Relaxed crystal structures

WTcP2 (P-6m2), relaxed in r2SCAN:
{"group": "P-6m2", "cell": {"a": 3.26, "c": 6.171}, "sites": [["W", "1a", 0, 0, 0], ["Tc", "1b", 0, 0, 0.5], ["P", "2h", "1/3", "2/3", 0.2537]]}

WTcIr2 (Pmm2), relaxed in r2SCAN:
{"group": "Pmm2", "cell": {"a": 4.393, "b": 2.742, "c": 4.804}, "sites": [["W", "1a", 0, 0, 0.167], ["Tc", "1c", 0.5, 0, 0.8332], ["Ir", "1b", 0, 0.5, 0.6789], ["Ir", "1d", 0.5, 0.5, 0.3367]]}
